Relaxed structures from a DFT study of the Ge vacancy at the 30° Shockley partial in Ge (Fd-3m)

They can include metastable forms and reference structures, such as a clean host or a free molecule. Learned potentials proposed many of the starting structures, and made any amorphous part.

The defect in the dipole's cell (Ge575), relaxed in r2SCAN:
575
Lattice="21.4749 -19.7064 0.976 20.3655 19.7064 -0.8394 0 0 16.0607" pbc="T T T"
Ge 12.515 9.431 -0.351
Ge 28.778 10.249 -0.267
Ge 17.227 6.15 -0.17
Ge 26.503 6.958 -0.177
Ge 19.528 9.418 -0.158
Ge 26.478 9.408 -0.192
Ge 14.851 10.251 -0.23
Ge 14.875 12.729 -0.218
Ge 21.955 2.859 -0.051
Ge 17.282 3.69 -0.097
Ge 24.259 3.683 -0.071
Ge 24.197 6.137 -0.132
Ge 19.55 6.96 -0.138
Ge 21.849 10.234 -0.148
Ge 21.854 12.693 -0.122
Ge 17.22 13.523 -0.139
Ge 24.17 13.512 -0.144
Ge 17.27 15.983 -0.07
Ge 24.205 15.97 -0.079
Ge 19.61 16.802 -0.036
Ge 19.761 -0.416 0.086
Ge 15.203 0.406 0.072
Ge 22.064 0.404 0.067
Ge 12.937 -0.429 0.155
Ge 12.974 -2.901 0.289
Ge 26.917 -2.865 0.26
Ge 31.761 -3.494 0.39
Ge 10.752 -6.303 0.467
Ge 31.704 -6.028 0.49
Ge 10.744 -3.895 0.463
Ge 8.415 -7.025 0.59
Ge 34.15 -2.492 0.633
Ge 6.141 -2.895 0.703
Ge 6.194 -0.409 0.877
Ge 3.934 0.427 0.976
Ge 41.233 -0.432 1.121
Ge 38.928 0.403 1.148
Ge 4.227 2.886 1.205
Ge 6.599 3.689 1.281
Ge 6.649 6.159 1.366
Ge 34.574 3.789 1.535
Ge 34.593 6.224 1.558
Ge 8.999 6.95 1.572
Ge 11.35 10.295 1.62
Ge 13.713 6.141 1.739
Ge 29.971 7 1.694
Ge 29.951 9.442 1.708
Ge 9.597 -0.652 1.796
Ge 11.436 2.812 1.75
Ge 32.309 2.944 1.796
Ge 13.756 3.673 1.828
Ge 27.679 6.147 1.818
Ge 16.04 6.967 1.819
Ge 16.028 9.435 1.789
Ge 18.361 10.24 1.844
Ge 25.319 10.225 1.823
Ge 25.317 12.676 1.844
Ge 18.465 2.864 1.934
Ge 25.439 2.863 1.934
Ge 20.779 3.68 1.942
Ge 27.735 3.691 1.879
Ge 20.719 6.136 1.879
Ge 23.033 6.953 1.874
Ge 23.007 9.408 1.856
Ge 18.374 12.702 1.869
Ge 20.701 13.519 1.893
Ge 25.589 0.408 2.023
Ge 20.747 15.978 1.964
Ge 23.07 16.804 1.951
Ge 16.295 -0.419 2.132
Ge 23.281 -0.418 2.061
Ge 30.373 -0.369 2.061
Ge 11.749 0.384 2.134
Ge 18.597 0.409 2.089
Ge 18.748 -16.835 2.199
Ge 21.072 -15.991 2.178
Ge 21.082 -3.688 2.206
Ge 16.429 -2.876 2.225
Ge 23.398 -2.872 2.207
Ge 21.132 -13.532 2.255
Ge 16.531 -12.683 2.316
Ge 23.462 -12.708 2.265
Ge 16.532 -10.233 2.34
Ge 23.486 -10.245 2.295
Ge 18.843 -9.419 2.296
Ge 25.819 -9.427 2.338
Ge 18.822 -6.963 2.28
Ge 25.818 -6.96 2.313
Ge 21.136 -6.145 2.266
Ge 14.135 -3.711 2.294
Ge 28.137 -3.665 2.297
Ge 14.179 -6.166 2.351
Ge 28.154 -6.133 2.388
Ge 9.584 -3.009 2.437
Ge 30.483 -2.814 2.36
Ge 30.498 -10.265 2.498
Ge 11.902 -9.463 2.469
Ge 11.888 -7.023 2.486
Ge 32.842 -6.911 2.538
Ge 7.259 -6.218 2.615
Ge 35.16 -6.046 2.701
Ge 7.279 -3.779 2.655
Ge 35.199 -3.518 2.725
Ge 32.597 0.645 2.661
Ge 7.571 0.377 2.799
Ge 37.575 -2.855 2.908
Ge 2.809 -0.429 2.974
Ge 0.52 0.416 3.027
Ge 37.612 -0.378 3.073
Ge 35.255 0.516 3.291
Ge 7.799 2.826 3.27
Ge 35.659 2.941 3.533
Ge 10.177 6.088 3.616
Ge 33.437 7.014 3.592
Ge 10.173 3.588 3.681
Ge 31.121 3.874 3.74
Ge 31.106 6.284 3.717
Ge 12.512 6.951 3.713
Ge 12.515 9.442 3.658
Ge 28.795 10.235 3.743
Ge 17.221 6.143 3.843
Ge 26.515 6.963 3.831
Ge 26.485 9.415 3.819
Ge 14.841 10.288 3.761
Ge 14.851 12.783 3.761
Ge 14.953 2.856 3.88
Ge 28.894 2.888 3.89
Ge 17.276 3.681 3.918
Ge 24.267 3.68 3.936
Ge 24.209 6.136 3.879
Ge 19.546 6.956 3.876
Ge 19.529 9.416 3.853
Ge 21.85 10.234 3.864
Ge 21.862 12.694 3.887
Ge 17.203 13.546 3.863
Ge 24.181 13.513 3.867
Ge 17.252 16.011 3.941
Ge 24.225 15.973 3.928
Ge 29.016 0.421 3.987
Ge 21.963 2.86 3.959
Ge 19.59 16.818 3.978
Ge 19.809 -0.412 4.086
Ge 26.722 -0.411 4.059
Ge 15.08 0.402 4.12
Ge 22.112 0.406 4.062
Ge 22.207 -16.821 4.173
Ge 17.622 -15.984 4.237
Ge 24.55 -15.989 4.196
Ge 17.604 -3.694 4.232
Ge 24.589 -3.689 4.234
Ge 19.908 -2.869 4.201
Ge 12.771 -0.455 4.232
Ge 17.664 -13.524 4.305
Ge 24.616 -13.527 4.275
Ge 19.982 -12.703 4.272
Ge 26.958 -12.714 4.338
Ge 19.998 -10.242 4.3
Ge 22.319 -9.424 4.299
Ge 15.352 -6.971 4.347
Ge 22.306 -6.964 4.281
Ge 17.659 -6.149 4.289
Ge 24.631 -6.149 4.305
Ge 12.977 -2.903 4.31
Ge 26.915 -2.861 4.267
Ge 13.073 -10.262 4.447
Ge 26.99 -10.243 4.361
Ge 15.373 -9.422 4.359
Ge 29.345 -6.941 4.428
Ge 29.329 -9.426 4.479
Ge 10.706 -6.175 4.491
Ge 31.681 -6.08 4.523
Ge 10.689 -3.711 4.494
Ge 31.702 -3.586 4.455
Ge 8.412 -7.023 4.604
Ge 6.185 -2.927 4.706
Ge 34.081 -2.809 4.826
Ge 6.389 -0.459 4.82
Ge 4.083 0.407 4.934
Ge 41.129 -0.412 5.12
Ge 38.801 0.432 5.166
Ge 32.291 0.684 5.187
Ge 4.248 2.875 5.205
Ge 6.611 3.678 5.275
Ge 34.42 -0.402 5.397
Ge 6.655 6.149 5.369
Ge 34.572 3.827 5.554
Ge 34.587 6.251 5.595
Ge 9.001 6.941 5.583
Ge 11.347 10.276 5.642
Ge 32.279 3.052 5.705
Ge 29.948 9.455 5.75
Ge 11.404 2.794 5.779
Ge 13.739 3.657 5.846
Ge 13.702 6.131 5.754
Ge 27.671 6.156 5.839
Ge 16.031 6.967 5.823
Ge 29.96 7.02 5.759
Ge 16.022 9.441 5.783
Ge 18.357 10.241 5.848
Ge 25.32 10.222 5.836
Ge 18.471 2.865 5.945
Ge 27.717 3.702 5.887
Ge 20.723 6.135 5.889
Ge 23.036 6.952 5.883
Ge 23.008 9.407 5.867
Ge 18.373 12.706 5.866
Ge 25.313 12.672 5.863
Ge 20.703 13.522 5.896
Ge 30.23 -0.36 6.006
Ge 25.427 2.865 5.956
Ge 20.783 3.679 5.952
Ge 20.754 15.982 5.962
Ge 23.08 16.808 5.952
Ge 16.332 -0.42 6.098
Ge 23.262 -0.416 6.096
Ge 18.624 0.41 6.07
Ge 25.562 0.41 6.067
Ge 18.729 -16.818 6.231
Ge 21.063 -15.992 6.198
Ge 21.082 -3.687 6.221
Ge 16.434 -2.876 6.231
Ge 23.397 -2.871 6.221
Ge 21.126 -13.53 6.271
Ge 16.535 -12.675 6.332
Ge 23.455 -12.706 6.283
Ge 23.483 -10.243 6.311
Ge 18.845 -9.413 6.314
Ge 18.822 -6.959 6.3
Ge 25.812 -6.961 6.331
Ge 21.135 -6.143 6.283
Ge 14.142 -3.713 6.315
Ge 28.116 -3.663 6.321
Ge 11.576 0.357 6.256
Ge 16.534 -10.227 6.358
Ge 25.814 -9.427 6.356
Ge 14.185 -6.168 6.36
Ge 28.143 -6.134 6.405
Ge 30.446 -2.802 6.388
Ge 30.496 -10.279 6.515
Ge 11.902 -9.463 6.46
Ge 11.892 -7.026 6.452
Ge 32.841 -6.944 6.571
Ge 7.253 -6.225 6.636
Ge 9.554 -3.003 6.585
Ge 7.258 -3.788 6.702
Ge 35.184 -6.145 6.772
Ge 35.224 -3.674 6.85
Ge 2.856 -0.422 6.911
Ge 7.387 0.411 6.92
Ge 37.585 -2.88 6.95
Ge 0.554 0.418 6.973
Ge 37.748 -0.414 7.234
Ge 9.527 -0.648 7.255
Ge 7.76 2.844 7.303
Ge 35.469 0.459 7.441
Ge 35.656 2.925 7.525
Ge 10.166 6.084 7.636
Ge 33.427 7.032 7.625
Ge 10.151 3.59 7.703
Ge 31.129 6.198 7.742
Ge 12.505 6.939 7.732
Ge 12.516 9.422 7.676
Ge 31.139 3.748 7.765
Ge 26.478 9.411 7.837
Ge 14.856 10.236 7.789
Ge 28.777 10.253 7.763
Ge 14.885 12.704 7.799
Ge 14.969 2.856 7.891
Ge 28.865 2.901 7.905
Ge 17.283 3.692 7.927
Ge 24.197 6.137 7.896
Ge 17.226 6.153 7.85
Ge 19.552 6.959 7.885
Ge 26.502 6.962 7.851
Ge 19.529 9.418 7.861
Ge 21.85 10.234 7.875
Ge 21.855 12.694 7.899
Ge 17.224 13.513 7.881
Ge 24.171 13.513 7.881
Ge 24.207 15.971 7.943
Ge 29.046 0.451 8.003
Ge 21.952 2.86 7.976
Ge 24.255 3.683 7.954
Ge 17.284 15.974 7.956
Ge 19.623 16.804 7.993
Ge 19.765 -0.414 8.111
Ge 26.754 -0.41 8.08
Ge 15.205 0.406 8.102
Ge 22.069 0.405 8.085
Ge 22.22 -16.822 8.182
Ge 24.562 -15.994 8.197
Ge 17.597 -3.69 8.249
Ge 19.901 -2.869 8.217
Ge 12.937 -0.429 8.186
Ge 17.611 -15.976 8.267
Ge 17.662 -13.518 8.328
Ge 24.621 -13.532 8.282
Ge 19.981 -12.703 8.29
Ge 26.963 -12.726 8.347
Ge 19.998 -10.244 8.316
Ge 22.318 -9.425 8.316
Ge 22.304 -6.965 8.298
Ge 17.649 -6.146 8.307
Ge 24.627 -6.15 8.322
Ge 24.577 -3.689 8.252
Ge 12.976 -2.902 8.32
Ge 26.897 -2.864 8.289
Ge 26.988 -10.253 8.374
Ge 15.367 -9.425 8.379
Ge 15.342 -6.974 8.367
Ge 29.332 -6.95 8.444
Ge 13.054 -10.233 8.474
Ge 29.325 -9.435 8.493
Ge 10.755 -6.307 8.503
Ge 31.666 -6.092 8.539
Ge 10.746 -3.898 8.496
Ge 31.669 -3.596 8.478
Ge 8.415 -7.023 8.621
Ge 6.143 -2.897 8.728
Ge 34.04 -2.831 8.863
Ge 6.184 -0.41 8.895
Ge 3.92 0.427 8.99
Ge 41.295 -0.432 9.135
Ge 39.022 0.418 9.189
Ge 4.221 2.882 9.233
Ge 6.594 3.683 9.31
Ge 34.256 -0.396 9.413
Ge 6.644 6.151 9.395
Ge 34.564 3.766 9.578
Ge 34.587 6.205 9.604
Ge 8.994 6.937 9.603
Ge 29.954 7.027 9.743
Ge 11.347 10.266 9.654
Ge 9.59 -0.651 9.823
Ge 11.434 2.81 9.78
Ge 32.259 3.005 9.791
Ge 13.714 6.137 9.767
Ge 16.044 6.957 9.845
Ge 16.035 9.42 9.812
Ge 29.944 9.461 9.751
Ge 13.756 3.67 9.857
Ge 27.709 3.707 9.914
Ge 20.719 6.138 9.908
Ge 27.667 6.16 9.854
Ge 23.034 6.954 9.904
Ge 23.006 9.409 9.884
Ge 18.366 10.229 9.867
Ge 25.318 10.226 9.854
Ge 18.386 12.688 9.888
Ge 25.315 12.677 9.873
Ge 20.709 13.513 9.918
Ge 18.466 2.868 9.964
Ge 25.42 2.867 9.969
Ge 20.781 3.681 9.973
Ge 20.765 15.972 9.988
Ge 23.083 16.803 9.978
Ge 23.255 -0.418 10.097
Ge 30.094 -0.395 10.074
Ge 18.604 0.412 10.119
Ge 25.548 0.411 10.064
Ge 18.763 -16.818 10.237
Ge 21.083 -15.987 10.21
Ge 21.076 -3.69 10.237
Ge 23.388 -2.872 10.238
Ge 16.3 -0.417 10.163
Ge 11.744 0.382 10.164
Ge 21.137 -13.529 10.285
Ge 23.463 -12.711 10.296
Ge 23.482 -10.249 10.326
Ge 18.841 -9.421 10.328
Ge 18.819 -6.966 10.312
Ge 25.802 -6.971 10.346
Ge 21.132 -6.147 10.297
Ge 14.137 -3.71 10.326
Ge 28.089 -3.683 10.338
Ge 16.431 -2.875 10.256
Ge 16.527 -12.689 10.355
Ge 16.53 -10.238 10.375
Ge 25.811 -9.435 10.37
Ge 14.18 -6.165 10.385
Ge 28.13 -6.149 10.423
Ge 30.409 -2.827 10.415
Ge 32.242 0.642 10.407
Ge 30.493 -10.283 10.53
Ge 11.903 -9.465 10.518
Ge 11.89 -7.023 10.528
Ge 9.582 -3.009 10.466
Ge 32.845 -6.955 10.579
Ge 7.258 -6.219 10.647
Ge 7.276 -3.779 10.685
Ge 35.197 -6.176 10.769
Ge 35.244 -3.714 10.835
Ge 7.558 0.374 10.826
Ge 37.613 -2.913 10.947
Ge 2.828 -0.43 11.004
Ge 0.545 0.411 11.065
Ge 37.894 -0.456 11.175
Ge 35.645 0.377 11.317
Ge 7.794 2.821 11.3
Ge 35.696 2.859 11.525
Ge 10.175 6.08 11.648
Ge 33.443 6.975 11.647
Ge 10.169 3.582 11.712
Ge 12.511 6.938 11.747
Ge 12.517 9.423 11.692
Ge 31.103 3.875 11.767
Ge 31.098 6.282 11.753
Ge 14.857 10.233 11.806
Ge 28.791 10.239 11.786
Ge 14.886 12.703 11.814
Ge 14.954 2.856 11.911
Ge 28.872 2.89 11.914
Ge 17.221 6.144 11.876
Ge 24.205 6.139 11.914
Ge 19.546 6.956 11.907
Ge 26.511 6.966 11.871
Ge 19.528 9.415 11.885
Ge 26.481 9.418 11.855
Ge 21.85 10.233 11.895
Ge 21.862 12.692 11.919
Ge 17.227 13.5 11.895
Ge 24.181 13.512 11.899
Ge 28.912 0.422 12.05
Ge 21.96 2.862 11.995
Ge 17.277 3.682 11.951
Ge 24.263 3.682 11.977
Ge 17.295 15.955 11.966
Ge 24.226 15.972 11.961
Ge 19.62 16.799 12.008
Ge 19.809 -0.411 12.125
Ge 26.651 -0.416 12.117
Ge 15.081 0.403 12.15
Ge 22.111 0.407 12.109
Ge 22.209 -16.824 12.21
Ge 24.55 -15.992 12.229
Ge 19.906 -2.869 12.234
Ge 17.629 -15.996 12.276
Ge 17.669 -13.536 12.339
Ge 24.615 -13.531 12.307
Ge 19.983 -12.709 12.304
Ge 19.995 -10.249 12.332
Ge 22.315 -9.43 12.331
Ge 22.297 -6.97 12.314
Ge 17.657 -6.153 12.322
Ge 24.62 -6.156 12.338
Ge 17.603 -3.696 12.264
Ge 24.567 -3.698 12.269
Ge 12.976 -2.902 12.341
Ge 26.881 -2.865 12.306
Ge 12.77 -0.453 12.261
Ge 26.956 -12.72 12.369
Ge 26.985 -10.25 12.391
Ge 15.371 -9.43 12.395
Ge 15.351 -6.977 12.381
Ge 13.078 -10.288 12.493
Ge 29.324 -9.438 12.508
Ge 29.335 -6.956 12.454
Ge 10.702 -6.17 12.524
Ge 31.67 -6.101 12.544
Ge 10.686 -3.706 12.525
Ge 31.689 -3.613 12.476
Ge 8.408 -7.019 12.642
Ge 6.185 -2.927 12.739
Ge 34.083 -2.887 12.828
Ge 6.388 -0.459 12.857
Ge 4.083 0.405 12.976
Ge 32.337 0.606 12.968
Ge 41.216 -0.436 13.194
Ge 38.927 0.395 13.248
Ge 4.249 2.874 13.239
Ge 34.469 -0.482 13.288
Ge 6.612 3.677 13.308
Ge 6.656 6.148 13.401
Ge 34.605 3.678 13.598
Ge 34.606 6.146 13.633
Ge 9.002 6.938 13.614
Ge 32.293 2.954 13.665
Ge 11.348 10.271 13.671
Ge 11.404 2.794 13.811
Ge 13.702 6.128 13.789
Ge 29.967 7.001 13.804
Ge 16.027 9.427 13.835
Ge 29.95 9.442 13.788
Ge 13.739 3.654 13.878
Ge 27.726 3.696 13.929
Ge 20.72 6.138 13.924
Ge 27.672 6.151 13.876
Ge 16.034 6.957 13.866
Ge 23.033 6.954 13.918
Ge 23.005 9.408 13.902
Ge 18.361 10.233 13.889
Ge 25.316 10.223 13.872
Ge 18.379 12.695 13.913
Ge 25.31 12.673 13.897
Ge 20.707 13.513 13.935
Ge 30.281 -0.368 13.962
Ge 18.469 2.866 13.979
Ge 25.432 2.863 13.995
Ge 20.782 3.681 13.988
Ge 20.76 15.972 14.004
Ge 23.084 16.805 13.99
Ge 16.33 -0.42 14.13
Ge 18.622 0.41 14.105
Ge 25.564 0.409 14.142
Ge 21.061 -15.997 14.238
Ge 23.262 -0.417 14.153
Ge 18.733 -16.842 14.27
Ge 21.126 -13.537 14.305
Ge 23.455 -12.708 14.316
Ge 23.481 -10.246 14.342
Ge 18.839 -9.428 14.346
Ge 18.817 -6.97 14.333
Ge 21.13 -6.15 14.316
Ge 14.14 -3.713 14.345
Ge 21.077 -3.691 14.256
Ge 28.11 -3.665 14.342
Ge 16.433 -2.877 14.262
Ge 23.391 -2.874 14.26
Ge 11.576 0.357 14.288
Ge 16.529 -12.707 14.365
Ge 16.528 -10.249 14.391
Ge 25.814 -9.428 14.387
Ge 25.811 -6.962 14.36
Ge 14.183 -6.168 14.39
Ge 28.144 -6.134 14.429
Ge 30.44 -2.802 14.4
Ge 30.496 -10.28 14.544
Ge 11.9 -9.466 14.489
Ge 11.89 -7.027 14.481
Ge 32.843 -6.947 14.594
Ge 9.551 -2.999 14.617
Ge 7.25 -6.222 14.671
Ge 7.255 -3.785 14.737
Ge 35.194 -6.185 14.787
Ge 35.24 -3.722 14.857
Ge 37.614 -2.929 14.942
Ge 2.872 -0.426 14.971
Ge 0.576 0.409 15.047
Ge 7.388 0.412 14.956
Ge 37.705 -0.464 15.22
Ge 9.528 -0.646 15.289
Ge 7.762 2.846 15.335
Ge 35.314 0.054 15.552
Ge 35.591 2.687 15.615
Ge 33.438 7.007 15.632
Ge 10.153 3.593 15.735
Ge 10.167 6.088 15.668
Ge 31.198 3.655 15.783
Ge 31.158 6.131 15.763
Ge 12.506 6.944 15.765
Ge 14.967 2.856 15.923
Ge 28.901 2.876 15.931
Ge 29.194 0.435 16.047
Ge 26.849 -0.408 16.125
Ge 22.224 -16.824 16.218
Ge 24.566 -15.991 16.233
Ge 17.542 -16.064 16.301
Ge 24.626 -13.527 16.315
Ge 19.959 -12.735 16.321
Ge 19.986 -10.265 16.347
Ge 22.311 -9.435 16.347
Ge 22.304 -6.971 16.328
Ge 17.646 -6.15 16.337
Ge 17.594 -3.693 16.28
Ge 24.587 -3.687 16.283
Ge 19.899 -2.871 16.25
Ge 17.632 -13.577 16.358
Ge 26.97 -12.717 16.379
Ge 26.999 -10.239 16.403
Ge 15.365 -9.431 16.405
Ge 15.339 -6.978 16.395
Ge 24.631 -6.15 16.352
Ge 13.056 -10.25 16.49
Ge 29.341 -9.412 16.52
Ge 29.359 -6.914 16.464
